Relaxed structures from a DFT study of the gas-phase ligand exchange MoCl4 + Si2H6 → MoHCl3 + SiH3SiH2Cl

They can include metastable forms and fragments. Learned potentials proposed many of the starting structures.

The reactants' complex (4 Cl, 6 H, 1 Mo and 2 Si atoms, triplet), relaxed in ωB97X-D3(BJ):
13
pbc="F F F"
Mo -1.74 -0.595 -0.839
Cl -1.732 -0.767 1.4
Cl -3.928 -0.129 -1.097
Cl -0.924 1.258 -1.812
Cl -1.678 -2.489 -2.023
Si 1.393 -0.442 -0.246
H 0.15 -1.193 -0.661
H 1.981 0.04 -1.515
H 2.208 -1.558 0.299
Si 1.082 1.209 1.369
H -0.097 2.058 1.09
H 0.969 0.567 2.7
H 2.316 2.04 1.334
